Relaxed crystal structures

EuTe (Fm-3m), relaxed in r2SCAN+rVV10:
{"group": "Fm-3m", "cell": {"a": 6.507}, "sites": [["Eu", "4a", 0, 0, 0], ["Te", "4b", 0.5, 0.5, 0.5]]}

K3Ac2Te4I (R-3m), relaxed in r2SCAN+rVV10:
{"group": "R-3m", "cell": {"a": 9.585, "c": 37.637}, "sites": [["K", "18h", 0.4995, 0.5005, 0.0615], ["Ac", "3b", 0, 0, 0.5], ["Ac", "9d", 0.5, 0, 0.5], ["Te", "6c", 0, 0, 0.216], ["Te", "18h", 0.5008, 0.4992, 0.2162], ["I", "6c", 0, 0, 0.3347]]}

K3Ac2Te4I (P21/m), relaxed in r2SCAN+rVV10:
{"group": "P2_1/m", "cell": {"a": 16.661, "b": 4.858, "c": 14.819, "beta": 124.73}, "sites": [["I", "2e", 0.1327, 0.25, -0.0017], ["K", "2e", 0.2003, 0.25, 0.8159], ["K", "2e", 0.0466, 0.25, 0.1725], ["K", "2e", 0.7038, 0.25, 0.8187], ["Te", "2e", 0.2838, 0.25, 0.6529], ["Te", "2e", 0.9664, 0.25, 0.3481], ["Te", "2e", 0.7829, 0.25, 0.6484], ["Te", "2e", 0.4623, 0.25, 0.3487], ["Ac", "2e", 0.3786, 0.25, 0.5082], ["Ac", "2e", 0.8705, 0.25, 0.4953]]}

K3Ac2Te4I (P21/m), relaxed in r2SCAN+rVV10:
{"group": "P2_1/m", "cell": {"a": 9.711, "b": 4.831, "c": 20.745, "beta": 93.14}, "sites": [["Ac", "2e", 0.6104, 0.25, 0.7515], ["Ac", "2e", 0.1297, 0.25, 0.0839], ["Te", "2e", 0.6327, 0.25, 0.9113], ["Te", "2e", 0.1076, 0.25, 0.9227], ["Te", "2e", 0.1529, 0.25, 0.2443], ["Te", "2e", 0.6254, 0.25, 0.2597], ["K", "2e", 0.1117, 0.25, 0.7546], ["K", "2e", 0.6302, 0.25, 0.0851], ["K", "2e", 0.6136, 0.25, 0.4224], ["I", "2e", 0.6346, 0.25, 0.587]]}

K3Ac2Te4I (Cm), relaxed in r2SCAN+rVV10:
{"group": "Cm", "cell": {"a": 25.844, "b": 4.83, "c": 14.387, "beta": 92.25}, "sites": [["Ac", "2a", 0, 0, 0], ["Ac", "2a", 0.4459, 0, 0.2751], ["Ac", "2a", 0.9069, 0, 0.5575], ["Ac", "2a", 0.3543, 0, 0.8414], ["Te", "2a", 0.4152, 0, 0.0499], ["Te", "2a", 0.0313, 0, 0.2288], ["Te", "2a", 0.866, 0, 0.3343], ["Te", "2a", 0.4889, 0, 0.4994], ["Te", "2a", 0.3246, 0, 0.6103], ["Te", "2a", 0.9439, 0, 0.7847], ["Te", "2a", 0.7742, 0, 0.8804], ["Te", "2a", 0.584, 0, 0.961], ["I", "2a", 0.6803, 0, 0.4044], ["I", "2a", 0.1329, 0, 0.6773], ["K", "2a", 0.6224, 0, 0.1881], ["K", "2a", 0.275, 0, 0.381], ["K", "2a", 0.0846, 0, 0.455], ["K", "2a", 0.7272, 0, 0.6469], ["K", "2a", 0.5416, 0, 0.7287], ["K", "2a", 0.1779, 0, 0.905]]}

KAcTe2 (R-3m), relaxed in PBEsol:
{"group": "R-3m", "cell": {"a": 4.779, "c": 24.281}, "sites": [["K", "3a", 0, 0, 0], ["Ac", "3b", 0, 0, 0.5], ["Te", "6c", 0, 0, 0.2417]]}

KAcTe2 (P63/mmc), relaxed in PBEsol:
{"group": "P6_3/mmc", "cell": {"a": 4.71, "c": 17.038}, "sites": [["Ac", "2a", 0, 0, 0], ["K", "2b", 0, 0, 0.25], ["Te", "4f", "1/3", "2/3", 0.1107]]}

KAcPoTe (P-6m2), relaxed in r2SCAN+rVV10:
{"group": "P-6m2", "cell": {"a": 4.787, "c": 17.315}, "sites": [["K", "1a", 0, 0, 0], ["K", "1b", 0, 0, 0.5], ["Ac", "2g", 0, 0, 0.2459], ["Te", "2h", "1/3", "2/3", 0.137], ["Po", "2i", "2/3", "1/3", 0.3614]]}
